Relaxed point defects in GeSiS4 (I-4)

Each is one defect in a periodic cell, named by the atoms that it adds and removes. Nearby atoms may have rearranged, and its site needn't be the most stable one. Unless it was free, the lattice is the bulk crystal's, which may come from another functional.

P in place of one S atom (Ge8PS31Si8, charge +1), loosely relaxed in r2SCAN:
48
Lattice="-11.2317 0 0 0 -11.2317 0 -5.6159 -5.6159 8.8534" pbc="T T T"
Ge -5.652 -11.211 0.007
P -10.263 -9.157 0.823
S -0.716 -7.698 0.858
S -4.364 -4.16 1.125
S -6.893 -1.469 1.122
S -1.272 -1.422 1.131
S -4.39 -9.789 1.186
S -6.891 -7.053 1.155
S -9.944 -4.223 1.205
Si -5.643 -8.413 2.219
Si -11.243 -2.792 2.175
Si -5.623 -2.806 2.19
Si -11.147 -8.534 2.73
S -9.858 -12.771 3.21
S -4.275 -12.77 3.25
S -12.594 -4.062 3.226
S -7.03 -9.667 3.266
S -4.264 -7.141 3.254
S -6.954 -4.07 3.276
S -12.645 -9.728 3.522
S -9.928 -7.126 3.655
Ge -8.429 -2.816 4.385
Ge -2.821 -2.798 4.378
Ge -2.902 -8.352 4.53
Ge -8.351 -8.45 4.581
S -12.744 -12.579 5.47
S -9.726 -4.283 5.469
S -7.16 -12.622 5.563
S -4.105 -9.866 5.614
S -12.846 -6.919 5.637
S -4.088 -4.222 5.56
S -9.621 -9.913 5.694
S -7.128 -6.974 5.67
Si -13.944 -11.185 6.545
Si -8.506 -5.625 6.594
Si -8.413 -11.347 6.701
Si -14.08 -5.531 6.686
S -7.204 -15.568 7.627
S -15.258 -12.475 7.587
S -12.709 -15.525 7.747
S -12.624 -9.959 7.661
S -9.839 -6.859 7.693
S -9.783 -12.576 7.76
S -15.413 -6.753 7.811
S -7.099 -10.129 7.891
Ge -5.725 -16.726 8.832
Ge -16.667 -11.269 8.786
Ge -11.224 -11.244 8.848

P in place of one S atom (Ge8PS31Si8, atomic moments summing to 0.5 μB), relaxed in r2SCAN:
48
Lattice="-11.2317 0 0 0 -11.2317 0 -5.6159 -5.6159 8.8534" pbc="T T T"
Ge -5.629 -11.207 0.007
S -1.207 -7.116 1.112
S -9.964 -4.177 1.139
S -4.347 -4.149 1.136
S -6.866 -1.46 1.136
S -1.261 -1.505 1.076
S -4.364 -9.769 1.154
S -6.845 -7.064 1.152
P -9.817 -9.93 1.275
Si -11.176 -8.421 2.24
Si -5.591 -8.402 2.234
Si -11.24 -2.817 2.178
Si -5.603 -2.799 2.208
S -9.889 -12.777 3.245
S -4.239 -12.782 3.27
S -12.548 -9.676 3.295
S -6.928 -9.635 3.341
S -4.218 -7.158 3.286
S -9.871 -7.12 3.328
S -12.559 -4.075 3.28
S -6.954 -4.044 3.288
Ge -8.424 -14.018 4.411
Ge -14.013 -8.431 4.436
Ge -14.024 -2.818 4.41
Ge -8.41 -8.375 4.457
S -7.165 -12.565 5.545
S -4.052 -4.283 5.536
S -12.761 -12.611 5.564
S -9.661 -9.861 5.577
S -4.035 -9.914 5.554
S -12.757 -6.974 5.571
S -7.161 -6.938 5.609
S -9.679 -4.236 5.563
Si -14.01 -11.255 6.631
Si -8.409 -11.221 6.636
Si -14.05 -5.646 6.622
Si -8.417 -5.567 6.652
S -15.437 -6.906 7.613
S -12.737 -15.598 7.727
S -7.061 -15.563 7.726
S -15.362 -12.508 7.71
S -9.743 -12.481 7.72
S -12.671 -9.987 7.7
S -7.04 -9.981 7.7
S -9.781 -6.825 7.706
Ge -16.825 -11.245 8.841
Ge -16.828 -5.624 8.838
Ge -11.21 -11.225 8.85

P in place of one S atom (Ge16PS63Si16, charge -1), relaxed in r2SCAN:
96
Lattice="0 -11.2317 -8.8534 -11.2317 0 -8.8534 11.2317 0 -8.8534" pbc="T T T"
S -1.332 -9.656 -23.293
Ge -2.792 -8.441 -22.157
S -4.062 -9.874 -20.976
S 1.562 -9.887 -20.997
S -1.561 -6.965 -20.993
Si 2.81 -11.229 -19.929
S -7.055 -9.997 -18.885
S -1.455 -9.982 -18.854
S 1.455 -6.868 -18.855
S 4.156 -9.983 -18.844
S -4.162 -6.87 -18.846
S -1.466 -4.368 -18.844
Ge -5.622 -5.625 -17.698
Ge 0.005 -5.612 -17.706
Ge -11.134 -11.148 -17.625
S -4.367 -9.775 -16.57
S 1.251 -9.774 -16.566
S 6.872 -9.769 -16.566
S -6.875 -7.083 -16.561
S -1.25 -7.08 -16.572
S 4.364 -7.076 -16.58
S -4.366 -4.162 -16.565
S 1.255 -4.173 -16.553
S -1.239 -1.492 -16.631
P -9.769 -9.767 -16.544
Si -11.148 -8.462 -15.546
Si -5.611 -8.423 -15.486
Si 0 -8.423 -15.491
Si 5.617 -8.419 -15.496
Si -5.615 -2.812 -15.49
Si -0.013 -2.788 -15.523
S -6.935 -9.662 -14.385
S -1.345 -9.678 -14.419
S 4.265 -9.675 -14.432
S -4.246 -7.166 -14.435
S 1.356 -7.172 -14.428
S 6.95 -7.171 -14.41
S -9.911 -7.144 -14.356
S -6.969 -4.069 -14.431
S -1.329 -4.057 -14.412
S 4.268 -4.059 -14.428
S -4.259 -1.561 -14.426
S 1.354 -1.547 -14.445
Ge -8.438 -8.405 -13.293
Ge -2.812 -8.43 -13.274
Ge 2.81 -8.429 -13.276
Ge -8.417 -2.806 -13.281
Ge -2.796 -2.814 -13.288
Ge 2.79 -2.807 -13.299
S -4.063 -9.902 -12.163
S -7.166 -1.334 -12.175
S 1.566 -9.88 -12.141
S -7.164 -6.981 -12.113
S -1.554 -6.972 -12.136
S 4.052 -6.954 -12.142
S -9.663 -4.266 -12.137
S -4.057 -4.266 -12.142
S 1.557 -4.266 -12.136
S 7.175 -4.264 -12.14
S 4.051 -1.361 -12.144
S -1.554 -1.343 -12.149
Si -8.416 -5.62 -11.067
Si -2.8 -5.613 -11.069
Si 2.796 -5.617 -11.054
Si 8.423 -5.622 -11.07
Si -8.44 -0.028 -11.059
Si -2.813 -0.001 -11.072
Si -2.795 -11.219 -11.049
S -9.818 -1.265 -10.057
S -1.461 -10.001 -9.98
S -4.151 -6.866 -9.998
S 1.467 -6.878 -9.981
S -7.076 -4.358 -9.989
S -1.442 -4.368 -10.007
S 4.156 -4.367 -9.986
S -4.142 -1.262 -9.984
S 1.466 -1.252 -9.993
S 7.061 -1.251 -10.007
Ge -5.613 -5.615 -8.861
Ge -5.618 -0.002 -8.865
Ge 0.001 -0.002 -8.858
Ge 5.621 0 -8.852
Ge -0.009 -5.638 -8.836
S -1.248 -7.038 -7.658
S -4.364 -4.155 -7.716
S 1.252 -4.146 -7.726
S -6.876 -1.454 -7.718
S -1.25 -1.455 -7.71
S 4.367 -1.455 -7.702
Si -5.621 -2.803 -6.649
Si 0.003 -2.812 -6.642
S -1.356 -4.057 -5.571
S -4.271 -1.553 -5.576
S 1.345 -1.557 -5.564
Ge -2.808 -2.797 -4.425
S -1.558 -1.351 -3.282

Sb in place of one Ge atom (Ge7S32SbSi8, charge -1), relaxed in r2SCAN:
48
Lattice="-11.2317 0 0 0 -11.2317 0 -5.6159 -5.6159 8.8534" pbc="T T T"
Ge -5.605 -11.229 0.041
Sb -11.232 -11.187 0.572
S -9.641 -9.15 1.028
S -6.861 -7.072 1.087
S -1.217 -6.965 1.13
S -10.007 -4.244 1.144
S -4.365 -4.152 1.1
S -1.579 -2.053 1.056
S -4.364 -9.775 1.2
S -6.858 -1.458 1.187
Si -5.598 -8.366 2.218
Si -11.021 -8.159 2.191
Si -11.425 -3.037 2.21
Si -5.623 -2.848 2.228
S -10.044 -12.903 3.204
S -12.386 -9.539 3.178
S -4.188 -7.107 3.211
S -7.017 -4.103 3.241
S -4.275 -12.891 3.36
S -6.94 -9.556 3.354
S -9.892 -6.927 3.519
S -12.54 -4.281 3.549
Ge -13.945 -8.382 4.328
Ge -8.505 -2.836 4.357
Ge -8.412 -8.284 4.479
Ge -14.038 -2.933 4.484
S -7.239 -12.564 5.409
S -3.986 -9.881 5.381
S -12.773 -12.62 5.527
S -9.686 -9.828 5.51
S -12.792 -7.015 5.638
S -9.67 -4.268 5.625
S -7.128 -6.927 5.693
S -4.092 -4.316 5.682
Si -14.018 -11.218 6.528
Si -8.44 -11.215 6.535
Si -14.072 -5.676 6.745
Si -8.367 -5.533 6.742
S -15.426 -12.438 7.53
S -7.045 -9.977 7.534
S -12.647 -15.622 7.702
S -9.758 -12.461 7.659
S -12.7 -9.974 7.654
S -7.04 -15.517 7.78
S -9.736 -6.829 7.761
S -15.338 -6.885 7.885
Ge -5.618 -11.206 8.738
Ge -11.233 -11.218 8.803

Sb in place of one Ge atom (Ge15S64SbSi16, charge +1), relaxed in r2SCAN:
96
Lattice="0 -11.2317 -8.8534 -11.2317 0 -8.8534 11.2317 0 -8.8534" pbc="T T T"
S -1.319 -9.658 -23.263
S -4.057 -9.902 -21.004
S 1.561 -9.87 -20.992
S -1.555 -6.97 -20.997
Si 2.804 -11.228 -19.915
Si 2.82 -5.614 -19.906
S -7.059 -9.982 -18.851
S -4.155 -6.873 -18.864
S -1.445 -4.371 -18.855
S -1.453 -9.977 -18.85
S 4.154 -9.975 -18.843
S 1.472 -6.879 -18.846
Ge 5.596 -11.229 -17.695
Ge 0 -5.638 -17.715
Ge 5.616 -5.617 -17.687
S -4.355 -9.762 -16.568
S 1.256 -9.777 -16.562
S 6.864 -9.784 -16.554
S -6.871 -7.073 -16.59
S -1.255 -7.082 -16.569
S -4.358 -4.16 -16.587
S 1.253 -4.17 -16.564
S -9.906 -9.671 -16.497
S 4.361 -7.074 -16.549
S -1.324 -1.562 -16.493
Si -5.62 -8.413 -15.51
Si -0.002 -8.433 -15.496
Si 5.617 -8.423 -15.485
Si 5.619 -2.808 -15.486
Si 11.227 -8.339 -15.426
Si 0.009 -2.892 -15.424
S -6.971 -9.665 -14.432
S -1.362 -9.675 -14.422
S 4.264 -9.676 -14.416
S -4.276 -7.153 -14.438
S 1.33 -7.171 -14.409
S 6.971 -7.168 -14.421
S -9.841 -7.118 -14.402
S -6.955 -4.082 -14.438
S -1.387 -4.114 -14.403
S 4.265 -4.064 -14.424
S -4.261 -1.568 -14.428
S 1.326 -1.573 -14.41
Ge -8.402 -8.413 -13.256
Ge -2.82 -8.406 -13.306
Ge 2.809 -8.41 -13.291
Ge 8.412 -8.424 -13.27
Ge -8.411 -2.83 -13.305
Ge -2.825 -2.82 -13.257
Ge 2.827 -2.806 -13.271
S 1.577 -9.91 -12.151
S -4.112 -9.844 -12.158
S -7.116 -1.391 -12.16
S -7.15 -6.956 -12.124
S -1.568 -6.972 -12.133
S 4.064 -6.97 -12.139
S -9.663 -4.264 -12.132
S -4.077 -4.275 -12.125
S 1.561 -4.26 -12.145
S 7.171 -4.261 -12.136
S -1.556 -1.363 -12.14
S 4.064 -1.329 -12.149
Si 2.895 -11.226 -11.137
Si -2.82 -5.622 -11.054
Si 2.81 -5.615 -11.075
Si 8.426 -5.616 -11.074
Si -2.797 -0.004 -11.063
Si 8.341 -0.007 -11.135
S -1.559 -9.906 -10.065
S -9.664 -1.326 -10.065
S -4.16 -6.875 -9.975
S 1.449 -6.863 -10.008
S -7.072 -4.36 -9.974
S -1.469 -4.357 -9.997
S 4.16 -4.359 -10.01
S -4.147 -1.258 -9.992
S 1.461 -1.256 -9.996
S 7.063 -1.25 -9.995
Ge 0.005 -5.595 -8.867
Ge 5.619 -5.616 -8.876
Sb -11.231 -0.004 -8.855
Ge 0.003 -0.002 -8.854
Ge -5.592 -0.003 -8.847
S -1.247 -7.061 -7.713
S -4.359 -4.157 -7.701
S 1.258 -4.152 -7.718
S -1.252 -1.459 -7.713
S 4.357 -1.47 -7.712
S -6.857 -1.448 -7.705
Si 5.621 -2.82 -6.653
Si 0.005 -2.802 -6.644
S -1.329 -4.063 -5.559
S -4.259 -1.557 -5.564
S 1.363 -1.559 -5.568
Ge -2.805 -2.823 -4.438
S -1.572 -1.322 -3.3

Sb in place of one Ge atom (Ge15S64SbSi16, atomic moments summing to 0.7 μB), relaxed in r2SCAN:
96
Lattice="0 -11.2317 -8.8534 -11.2317 0 -8.8534 11.2317 0 -8.8534" pbc="T T T"
Sb 0.002 -11.227 -26.305
S -1.219 -9.617 -23.333
Ge -2.765 -8.453 -22.183
S -4.024 -9.917 -21.06
S 1.575 -9.836 -21.002
S -1.541 -6.991 -21.018
Si 2.803 -11.209 -19.939
Si 2.832 -5.599 -19.88
S -7.048 -9.975 -18.87
S -1.452 -9.987 -18.878
S -4.168 -6.884 -18.887
S 1.473 -6.883 -18.857
S -1.446 -4.408 -18.885
S 4.153 -9.979 -18.841
Ge -5.598 -11.219 -17.709
Ge 0.004 -11.229 -17.72
Ge -0.016 -5.673 -17.714
Ge 5.616 -5.618 -17.664
S -4.358 -9.752 -16.568
S 1.256 -9.782 -16.567
S 6.859 -9.796 -16.554
S -9.749 -9.373 -16.579
S -6.867 -7.069 -16.593
S -1.283 -7.13 -16.591
S -4.365 -4.166 -16.591
S -1.479 -1.851 -16.572
S 4.364 -7.08 -16.529
S 1.217 -4.255 -16.512
Si -5.605 -8.393 -15.5
Si -0.016 -8.448 -15.497
Si 5.613 -8.444 -15.477
Si -5.626 -2.84 -15.499
Si -0.115 -2.983 -15.442
S 1.227 -1.61 -14.475
S -1.361 -9.685 -14.404
S 4.257 -9.693 -14.409
S -6.947 -9.619 -14.394
S 1.324 -7.192 -14.416
S 6.989 -7.194 -14.437
S -4.25 -7.142 -14.436
S -6.985 -4.091 -14.437
S 4.248 -4.036 -14.439
S -4.284 -1.614 -14.393
S -9.853 -7.004 -14.254
S -1.372 -4.223 -14.255
Ge -2.828 -8.423 -13.279
Ge 2.794 -8.435 -13.277
Ge -8.404 -2.806 -13.28
Ge 2.772 -2.778 -13.327
Ge -8.386 -8.35 -13.241
Ge -2.842 -2.88 -13.242
S -4.105 -9.888 -12.174
S 4.049 -6.955 -12.163
S 7.187 -4.273 -12.161
S 1.545 -4.236 -12.161
S -1.569 -1.393 -12.152
S -7.126 -1.344 -12.175
S 4.03 -1.312 -12.206
S 1.566 -9.9 -12.118
S -1.584 -6.991 -12.097
S -7.112 -6.933 -12.073
S -4.118 -4.294 -12.073
S -9.647 -4.236 -12.092
Si -2.842 -11.212 -11.08
Si 2.809 -5.585 -11.102
Si 8.427 -5.645 -11.103
Si -8.385 -0.02 -11.076
Si -2.796 -0.021 -11.088
Si -2.832 -5.633 -11.028
S -1.523 -9.925 -10.025
S 1.443 -6.822 -10.041
S -1.474 -4.346 -10.007
S 4.172 -4.347 -10.031
S -9.704 -1.301 -10.015
S -4.147 -1.251 -9.992
S 7.056 -1.255 -10.013
S 1.459 -1.241 -10.023
S -4.154 -6.886 -9.928
S -7.078 -4.347 -9.925
Ge 0.018 -5.556 -8.868
Ge 5.617 -5.618 -8.89
Ge 5.604 -0.014 -8.852
S -1.213 -6.969 -7.657
S -4.36 -4.152 -7.682
S 1.277 -4.095 -7.745
S 4.359 -1.478 -7.712
S -6.854 -1.435 -7.705
S -1.251 -1.443 -7.713
Si 0.122 -8.241 -6.59
Si -5.608 -2.788 -6.629
Si 0.019 -2.778 -6.641
S -1.321 -4.037 -5.563
S -4.253 -1.543 -5.558
S 1.362 -1.539 -5.547
Ge -2.788 -2.795 -4.422
S -1.558 -1.33 -3.266

In in place of one Si atom (Ge8InS32Si7, charge -1), loosely relaxed in r2SCAN:
48
Lattice="-11.2317 0 0 0 -11.2317 0 -5.6159 -5.6159 8.8534" pbc="T T T"
S -1.473 -6.892 1.03
S -9.764 -9.974 1.052
S -4.383 -9.768 1.109
S -6.865 -7.085 1.098
S -10.02 -4.164 1.136
S -4.377 -4.17 1.145
S -6.866 -1.459 1.13
S -1.211 -1.469 1.114
In -11.242 -8.431 2.214
Si -5.622 -8.418 2.204
Si -11.228 -2.804 2.225
Si -5.617 -2.803 2.212
S -9.88 -12.786 3.312
S -4.255 -12.785 3.274
S -6.962 -9.631 3.311
S -4.267 -7.206 3.295
S -12.564 -4.044 3.332
S -6.963 -4.046 3.298
S -12.783 -9.895 3.389
S -9.701 -6.955 3.383
Ge -2.823 -14.046 4.448
Ge -2.872 -8.548 4.448
Ge -8.379 -8.295 4.45
Ge -8.413 -14.018 4.454
S -9.675 -9.81 5.499
S -12.794 -7.041 5.493
S -4.062 -4.317 5.542
S -7.172 -12.534 5.563
S -9.619 -4.237 5.647
S -12.852 -12.607 5.652
S -4.173 -9.9 5.678
S -7.078 -6.951 5.681
Si -8.443 -11.152 6.591
Si -14.021 -5.69 6.576
Si -14.121 -11.245 6.697
Si -8.348 -5.589 6.698
S -12.667 -15.646 7.624
S -9.804 -12.425 7.632
S -7.087 -9.874 7.607
S -15.368 -6.967 7.597
S -12.738 -9.97 7.718
S -9.724 -6.86 7.732
S -6.993 -15.593 7.78
S -15.457 -12.478 7.789
Ge -11.253 -11.216 8.823
Ge -5.741 -11.176 8.836
Ge -16.721 -5.669 8.83
Ge -11.227 -5.623 8.824

In in place of one Si atom (Ge8InS32Si7, charge +1), loosely relaxed in r2SCAN:
48
Lattice="-11.2317 0 0 0 -11.2317 0 -5.6159 -5.6159 8.8534" pbc="T T T"
S -10.471 -9.166 1.025
S -0.766 -7.723 1.036
S -4.378 -4.177 1.046
S -6.86 -1.426 1.044
S -4.34 -9.75 1.076
S -6.895 -7.097 1.072
S -1.253 -1.39 1.094
S -9.991 -4.276 1.161
Si -5.612 -8.418 2.143
Si -11.238 -2.81 2.123
Si -5.619 -2.8 2.104
S -9.866 -12.773 3.159
S -4.28 -12.782 3.192
S -12.606 -4.055 3.185
S -6.959 -4.05 3.193
S -6.891 -9.685 3.283
S -4.329 -7.147 3.268
S -13.051 -9.91 3.514
S -9.468 -6.982 3.542
In -11.165 -8.578 3.553
Ge -8.406 -2.788 4.324
Ge -2.846 -2.814 4.338
Ge -3.128 -8.487 4.575
Ge -8.079 -8.334 4.583
S -12.831 -12.617 5.503
S -7.156 -12.559 5.477
S -4.09 -4.296 5.481
S -9.652 -4.244 5.465
S -12.944 -7.082 5.627
S -9.491 -9.742 5.666
S -4.314 -9.892 5.819
S -6.913 -6.923 5.815
Si -14.067 -11.236 6.578
Si -8.408 -5.588 6.567
Si -14.032 -5.513 6.636
Si -8.426 -11.349 6.662
S -12.603 -15.506 7.586
S -7.171 -15.477 7.628
S -9.871 -12.569 7.6
S -12.689 -9.993 7.623
S -9.769 -6.833 7.628
S -15.278 -12.588 7.658
S -15.292 -6.639 7.944
S -7.146 -10.222 7.961
Ge -5.734 -16.676 8.799
Ge -16.738 -11.434 8.844
Ge -11.26 -11.259 8.781
Ge -11.213 -5.573 8.774

In in place of one Si atom (Ge8InS32Si7, charge +3), loosely relaxed in r2SCAN:
48
Lattice="-11.2317 0 0 0 -11.2317 0 -5.6159 -5.6159 8.8534" pbc="T T T"
Ge -5.621 -5.628 0.001
Ge -11.105 -5.947 0.183
S -6.904 -1.349 0.941
S -10.496 -9.302 0.986
S -4.348 -4.108 1.029
S -1.296 -1.409 0.97
S -4.334 -9.752 1.052
S -0.751 -7.879 1.14
S -6.864 -7.044 1.209
S -9.998 -4.299 1.272
Si -5.677 -2.734 1.991
Si -11.259 -2.74 2.053
Si -5.583 -8.449 2.164
S -9.841 -12.668 3.058
S -4.371 -12.656 3.068
S -6.99 -3.979 3.103
S -4.096 -7.251 3.185
S -12.547 -3.9 3.307
S -6.852 -9.67 3.365
In -10.556 -9.896 3.547
S -9.902 -7.477 3.639
S -13.084 -10.376 3.79
Ge -2.972 -2.718 4.154
Ge -8.393 -2.749 4.303
Ge -8.108 -8.264 4.565
Ge -3.094 -8.413 4.75
S -13.021 -11.936 5.179
S -9.7 -4.253 5.301
S -7.12 -12.607 5.511
S -4.085 -4.093 5.498
S -12.851 -6.967 5.576
S -6.928 -6.783 5.64
S -9.378 -9.796 5.844
S -4.412 -9.673 5.994
Si -8.443 -5.522 6.472
Si -14.011 -5.438 6.559
Si -8.379 -11.482 6.774
Si -14.19 -10.932 6.864
S -12.599 -15.427 7.531
S -9.766 -6.791 7.547
S -7.22 -15.416 7.563
S -9.964 -12.616 7.605
S -15.161 -12.556 7.758
S -12.661 -9.843 7.787
S -15.315 -6.603 7.797
S -7.106 -10.373 8.097
Ge -5.798 -5.477 8.636
Ge -11.206 -5.525 8.691

In in place of one Si atom (Ge8InS32Si7, atomic moments summing to 0.7 μB), loosely relaxed in r2SCAN:
48
Lattice="-11.2317 0 0 0 -11.2317 0 -5.6159 -5.6159 8.8534" pbc="T T T"
S -9.762 -9.934 1.061
S -4.373 -9.762 1.114
S -6.883 -7.092 1.089
S -1.478 -6.85 1.057
S -4.374 -4.178 1.136
S -10.007 -4.143 1.133
S -6.866 -1.456 1.128
S -1.215 -1.446 1.123
In -11.255 -8.4 2.241
Si -5.623 -8.411 2.193
Si -11.224 -2.788 2.225
Si -5.609 -2.8 2.201
S -9.88 -12.774 3.317
S -4.242 -12.784 3.258
S -6.969 -9.627 3.299
S -4.271 -7.188 3.284
S -12.547 -4.041 3.334
S -6.952 -4.045 3.29
S -12.778 -9.887 3.402
S -9.653 -6.93 3.383
Ge -8.405 -14.017 4.435
Ge -2.828 -14.047 4.442
Ge -2.89 -8.523 4.448
Ge -8.341 -8.304 4.487
S -9.674 -9.799 5.506
S -12.793 -7.043 5.501
S -4.065 -4.317 5.538
S -7.176 -12.545 5.573
S -9.615 -4.3 5.583
S -12.857 -12.607 5.652
S -4.179 -9.899 5.66
S -7.046 -6.951 5.701
Si -8.449 -11.159 6.593
Si -14.015 -5.671 6.578
Si -14.124 -11.241 6.693
Si -8.332 -5.599 6.712
S -12.659 -15.631 7.632
S -9.803 -12.435 7.642
S -7.088 -9.869 7.601
S -15.346 -6.943 7.634
S -12.739 -9.968 7.71
S -9.718 -6.859 7.738
S -6.992 -15.572 7.779
S -15.468 -12.471 7.792
Ge -11.263 -11.216 8.823
Ge -5.723 -11.144 8.831
Ge -16.729 -5.651 8.841
Ge -11.22 -5.622 8.836

In in place of one Si atom (Ge8InS32Si7, charge +2, atomic moments summing to 0.6 μB), loosely relaxed in r2SCAN:
48
Lattice="-11.2317 0 0 0 -11.2317 0 -5.6159 -5.6159 8.8534" pbc="T T T"
Ge -0.025 -5.625 0.022
Ge -0.238 -11.166 0.055
S -1.381 -1.62 0.947
S -4.296 -9.849 1.013
S -6.787 -7.152 1.074
S -4.327 -4.202 1.12
S -6.848 -1.491 1.056
S -9.962 -4.17 1.168
S -1.199 -6.869 1.429
S -11.205 -9.534 1.817
Si -5.544 -8.521 2.116
Si -11.236 -2.757 2.089
Si -5.611 -2.848 2.139
S -9.385 -7.314 2.984
S -12.71 -3.982 3.138
S -9.982 -12.739 3.249
S -12.567 -10.193 3.17
S -4.121 -7.302 3.165
S -7.011 -4.087 3.169
S -4.305 -12.8 3.265
S -6.806 -9.754 3.295
In -11.278 -6.041 3.732
Ge -2.768 -8.673 4.252
Ge -8.445 -2.792 4.276
Ge -8.201 -8.439 4.447
Ge -2.933 -14.029 4.49
S -9.704 -4.364 5.407
S -7.186 -12.662 5.488
S -4.014 -10.003 5.517
S -9.581 -9.862 5.494
S -4.12 -4.407 5.474
S -12.815 -7.149 5.56
S -6.989 -6.984 5.64
S -12.81 -12.724 5.656
Si -8.385 -5.686 6.546
Si -8.39 -11.257 6.576
Si -14.033 -11.317 6.706
Si -14.07 -5.593 6.668
S -12.574 -15.625 7.541
S -7.173 -15.532 7.613
S -6.993 -10.011 7.601
S -9.76 -6.94 7.576
S -9.706 -12.519 7.663
S -12.657 -10.038 7.69
S -15.404 -12.549 7.792
S -15.326 -6.693 7.986
Ge -11.166 -11.283 8.811
Ge -11.185 -5.684 8.765

Bi in place of one Si atom (BiGe8S32Si7, charge +1), relaxed in r2SCAN:
48
Lattice="-11.2317 0 0 0 -11.2317 0 -5.6159 -5.6159 8.8534" pbc="T T T"
S -1.486 -6.86 0.929
S -9.764 -9.982 0.99
S -4.374 -9.773 1.127
S -6.875 -7.085 1.118
S -4.382 -4.17 1.142
S -6.867 -1.461 1.122
S -1.232 -1.475 1.122
S -9.99 -4.171 1.154
Bi -11.255 -8.411 2.213
Si -5.625 -8.425 2.198
Si -11.226 -2.807 2.235
Si -5.619 -2.801 2.212
S -9.88 -12.778 3.3
S -4.256 -12.784 3.273
S -6.963 -9.665 3.303
S -4.265 -7.186 3.279
S -12.568 -4.059 3.311
S -6.961 -4.044 3.304
S -12.79 -9.905 3.477
S -9.676 -6.947 3.466
Ge -8.41 -14.015 4.444
Ge -2.828 -2.82 4.426
Ge -2.942 -8.482 4.515
Ge -8.319 -8.381 4.516
S -9.693 -9.809 5.544
S -12.793 -7.044 5.521
S -4.063 -4.308 5.549
S -12.827 -12.595 5.598
S -7.173 -12.537 5.57
S -4.179 -9.948 5.645
S -7.083 -6.911 5.635
S -9.642 -4.239 5.621
Si -8.458 -11.191 6.603
Si -14.009 -5.647 6.588
Si -14.081 -11.255 6.681
Si -8.386 -5.58 6.691
S -12.661 -15.619 7.648
S -7.127 -9.869 7.636
S -15.312 -6.96 7.649
S -6.988 -15.585 7.744
S -9.797 -12.453 7.678
S -12.73 -9.968 7.709
S -9.726 -6.865 7.73
S -15.454 -12.489 7.753
Ge -11.26 -11.214 8.839
Ge -5.659 -11.103 8.759
Ge -16.791 -5.728 8.771
Ge -11.223 -5.626 8.836

Bi in place of one Si atom (BiGe8S32Si7, charge -1), relaxed in r2SCAN:
48
Lattice="-11.2317 0 0 0 -11.2317 0 -5.6159 -5.6159 8.8534" pbc="T T T"
Ge -11.072 -11.248 0.056
Ge -0.128 -5.622 0.06
S -4.398 -9.755 0.988
S -6.85 -7.118 0.969
S -1.457 -6.987 1.116
S -4.374 -4.188 1.112
S -6.86 -1.465 1.103
S -1.176 -1.48 1.132
S -9.78 -9.913 1.171
S -10.018 -4.195 1.173
Si -5.624 -8.427 2.116
Si -5.615 -2.82 2.182
Si -11.213 -2.819 2.259
Bi -11.25 -8.431 2.74
S -4.252 -12.811 3.248
S -9.87 -12.802 3.347
S -13.247 -10.153 3.251
S -6.9 -9.627 3.299
S -4.331 -7.224 3.277
S -9.231 -6.714 3.287
S -6.959 -4.054 3.28
S -12.559 -4.054 3.355
Ge -3.065 -8.692 4.425
Ge -8.368 -14.014 4.469
Ge -8.173 -8.171 4.458
Ge -2.852 -2.843 4.453
S -12.874 -7.203 5.424
S -7.126 -12.484 5.522
S -9.564 -9.674 5.484
S -4.083 -4.397 5.493
S -12.911 -12.645 5.695
S -9.541 -4.218 5.71
S -4.304 -9.923 5.819
S -6.923 -6.94 5.842
Si -14.022 -5.758 6.521
Si -8.405 -11.115 6.558
Si -14.182 -11.276 6.733
Si -8.266 -5.577 6.752
S -12.653 -15.702 7.51
S -9.802 -12.395 7.525
S -12.763 -9.987 7.69
S -7.092 -9.907 7.718
S -15.299 -6.956 7.701
S -9.683 -6.868 7.714
S -6.956 -15.563 7.865
S -15.464 -12.529 7.865
Ge -11.241 -11.217 8.759
Ge -11.227 -5.649 8.764
